Relaxed structures: C2/c Bi2Se3O10(100) on I-42d CaGeN2(110)

1 cell of Bi2Se3O10(100) on 2 of CaGeN2(110), with [010] along [001]; the film is strained by −4.3% and −4.7% in the plane and +4.2% along its normal. The learned potential PET-MAD placed the film on the substrate, for up to three pairs of terminations. DFT then relaxed up to 6 Å on each side of the interface, with the rest of the substrate held and the rest of the film rigid, and the same atoms of each slab alone.

The interface (12 Bi, 20 Ca, 20 Ge, 40 N, 60 O and 18 Se atoms), relaxed in r2SCAN+rVV10:
170
Lattice="4.7829 5.2024 0 -5.6585 5.2024 0 0 0 56" pbc="T T F"
N -1.211 5.138 6.635
N 4.01 5.138 6.635
Ca -0.342 2.442 6.761
Ca -0.779 7.644 6.761
Ge -2.823 5.354 7.27
Ge 2.398 5.353 7.27
N -3.797 6.898 7.365
N 1.424 6.898 7.365
N -3.385 4.334 8.666
N 1.835 4.334 8.666
Ge 2.38 2.594 8.923
Ca -5.529 5.261 8.861
Ca -0.309 5.261 8.861
Ge 1.943 7.796 8.923
N -1.043 2.167 9.159
N -1.481 7.369 9.159
N 1.563 2.141 10.523
N 1.125 7.343 10.523
Ge -0.22 2.609 10.794
Ca -2.995 5.225 10.847
Ca 2.226 5.225 10.847
Ge -0.658 7.811 10.794
N -0.801 4.347 11.106
N -1.239 9.55 11.106
N -0.593 1.745 12.416
N -1.031 6.947 12.416
Ge 0 0 12.721
Ca -2.829 2.601 12.721
Ca 2.391 2.601 12.721
Ge -0.438 5.202 12.721
N -3.87 4.758 13.025
N 1.351 4.758 13.025
N -1.26 4.758 14.338
N 3.961 4.758 14.338
Ca -0.219 2.601 14.642
Ge -3.048 5.202 14.642
Ge 2.173 5.202 14.642
Ca -0.657 7.803 14.642
N -3.641 6.947 14.947
N 1.58 6.947 14.947
N -3.422 4.346 16.26
N 1.799 4.346 16.26
Ca 0 0 16.564
Ge -2.829 2.601 16.564
Ge 2.391 2.601 16.564
Ca -0.438 5.202 16.564
N -1.041 2.157 16.868
N -1.479 7.359 16.868
N 1.57 2.157 18.181
N 1.132 7.359 18.181
Ge -0.219 2.601 18.486
Ca -3.048 5.202 18.486
Ca 2.173 5.202 18.486
Ge -0.657 7.803 18.486
N -0.812 4.346 18.79
N -1.249 9.549 18.79
N -0.565 1.757 20.117
N -1.04 6.935 20.089
Ca -3.217 7.849 20.336
Ge -0.008 0.008 20.422
Ca -2.774 2.6 20.384
Ge -0.444 5.201 20.415
N -3.89 4.708 20.691
N 1.35 4.769 20.688
N -1.257 4.754 22.048
N 3.951 4.781 22.061
Ge -3.048 5.191 22.274
Ge 2.153 5.183 22.316
Ca -0.584 7.865 22.278
Ca -0.063 2.69 22.36
N -3.55 6.954 22.499
N 1.552 6.912 22.594
N -3.557 4.343 23.843
N 1.625 4.265 23.856
Ge -3.03 7.941 23.931
Ge -2.809 2.718 24.021
N -1.008 2.404 24.454
Ca -0.533 5.226 24.507
Ca -0.944 10.14 24.53
N -1.408 7.698 24.554
O 1.728 7.453 25.879
Se -1.317 2.409 26.227
O -0.389 0.975 26.527
O -0.824 3.997 26.513
O -2.806 6.017 27.74
O -1.745 2.307 28.02
Se 0.237 5.925 28.032
Se -3.427 7.564 27.965
O 1.694 5.072 28.099
Bi 3.775 5.623 28.835
O 0.448 7.332 28.986
O 0.924 2.083 29.076
Bi -2.612 4.13 29.078
O -2.363 8.283 29.123
O -0.577 5.06 29.334
O -0.333 9.581 30.583
O -1.306 2.953 30.709
O 2.508 5.738 30.754
Bi 0.859 3.432 30.945
O -2.849 5.622 30.883
Bi -0.834 7.383 30.898
O 1.232 7.853 31.715
O 0.493 1.413 31.771
Se -4.205 5.217 31.835
Se 2.696 7.04 31.844
O -0.053 5.574 32.35
O -2.932 8.066 32.369
O -0.135 3.308 33.487
O -0.672 8.524 33.502
Se -0.605 4.851 33.736
Se -2.281 8.71 33.752
O -2.213 5.041 33.992
O 2.915 5.055 34
O 0.046 5.503 35.118
O -2.838 7.982 35.135
Se 0.045 1.333 35.622
Se 1.255 8.351 35.642
O -4.144 5.733 35.653
O 2.244 6.998 35.683
Bi 1.937 4.928 36.531
O 0.346 2.689 36.636
Bi -2.128 6.175 36.569
O -0.08 7.938 36.647
O -2.626 3.992 36.915
O 4.081 5.563 36.897
O -0.498 5.003 38.144
O -2.434 8.641 38.162
O 1.73 6.248 38.411
O -3.483 6.308 38.423
Bi -1.002 2.822 38.489
Bi -0.285 9.264 38.521
O 1.009 3.262 39.418
Se 0.401 5.842 39.423
O -0.588 7.193 39.381
Se -3.18 7.663 39.434
O -0.302 1.003 39.922
O -3.181 3.495 39.941
O -0.922 3.954 41.074
O -1.26 9.142 41.059
Se -2.531 4.139 41.325
Se 3.928 5.483 41.308
O -2.993 5.687 41.572
O 2.32 5.673 41.565
O -0.204 0.933 42.69
O -3.087 3.412 42.707
O 2.085 2.419 43.191
Se 1.145 3.829 43.262
Se -0.954 7.111 43.278
O 0.515 6.368 43.599
Bi -3.946 5.61 44.03
O -0.153 3.358 44.257
O -1.772 5.95 44.251
Bi 2.608 6.9 44.261
O -0.893 8.452 44.371
O 2.137 4.633 44.495
O -0.507 0.7 45.752
O -2.406 3.912 45.796
O -3.846 6.971 45.894
Bi -0.418 4.822 46.133
Bi -2.063 8.817 46.157
O 1.428 6.835 46.283
O -1.308 6.863 46.882
O 0.094 9.176 46.884
Se 0.556 1.394 47.012
Se -3.265 3.115 47.133
O -0.142 2.876 47.3
O -1.337 4.9 48.401
Se -1.506 6.544 48.588
O -2.992 7.098 48.926
O -0.272 7.235 49.363

The strained slab of C2/c Bi2Se3O10(100) alone (12 Bi, 60 O and 18 Se atoms), relaxed in r2SCAN+rVV10:
90
Lattice="4.7829 5.2024 0 -5.6585 5.2024 0 0 0 38.4" pbc="T T F"
O -2.158 2.147 7.122
O 0.136 3.359 8.11
Se -0.996 2.212 8.211
O -0.337 0.706 8.612
O -1.748 2.456 9.79
O -2.616 6.097 9.833
Se 0.224 5.824 9.92
Se -3.327 7.629 9.924
O 1.736 5.103 10.04
Bi 3.755 5.706 10.818
O 0.38 7.261 10.844
O 1.005 2.131 10.99
Bi -2.67 4.158 11.064
O -2.331 8.427 11.117
O -0.556 4.911 11.215
O -0.322 9.593 12.501
O -1.336 2.827 12.552
O -2.834 5.604 12.848
O 2.398 5.67 12.803
Bi -0.858 7.414 12.791
Bi 0.819 3.458 12.872
O 1.206 7.889 13.623
O 0.491 1.408 13.712
Se -4.219 5.219 13.789
Se 2.64 7.02 13.792
O -0.091 5.581 14.271
O -2.97 8.073 14.29
O -0.174 3.315 15.408
O -0.711 8.532 15.423
Se -0.644 4.859 15.657
Se -2.32 8.717 15.673
O -2.252 5.048 15.913
O 2.876 5.063 15.921
O 0.007 5.511 17.039
O -2.877 7.99 17.056
Se 0.007 1.341 17.543
O -4.183 5.741 17.574
O 2.205 7.006 17.604
Se 1.216 8.358 17.563
Bi 1.898 4.935 18.452
Bi -2.166 6.183 18.49
O 0.308 2.697 18.557
O -0.119 7.945 18.567
O -2.665 4 18.836
O 4.042 5.57 18.817
O -0.537 5.01 20.065
O -2.473 8.648 20.083
O -3.522 6.315 20.344
O 1.692 6.256 20.332
Bi -1.041 2.829 20.41
Bi -0.324 9.272 20.442
O 0.97 3.269 21.339
Se 0.362 5.85 21.344
O -0.627 7.201 21.302
Se -3.219 7.671 21.355
O -0.341 1.011 21.843
O -3.22 3.503 21.862
O -0.961 3.961 22.995
O -1.299 9.15 22.98
Se -2.57 4.147 23.245
Se 3.89 5.491 23.229
O -3.032 5.695 23.493
O 2.281 5.68 23.485
O -0.242 0.94 24.611
O -3.126 3.42 24.628
O 2.047 2.426 25.112
Se 1.106 3.837 25.183
Se -0.993 7.119 25.199
O 0.476 6.376 25.519
Bi -3.985 5.617 25.951
O -0.192 3.366 26.178
O -1.811 5.957 26.172
Bi 2.569 6.908 26.182
O -0.932 8.46 26.292
O 2.098 4.64 26.416
O -0.546 0.708 27.673
O -2.444 3.92 27.717
O -3.884 6.979 27.815
Bi -0.457 4.829 28.054
Bi -2.102 8.825 28.078
O 1.39 6.843 28.204
O -1.347 6.87 28.803
O 0.055 9.183 28.805
Se 0.518 1.402 28.933
Se -3.303 3.123 29.054
O -0.18 2.884 29.221
O -1.376 4.907 30.322
Se -1.544 6.551 30.509
O -3.031 7.106 30.847
O -0.311 7.243 31.284
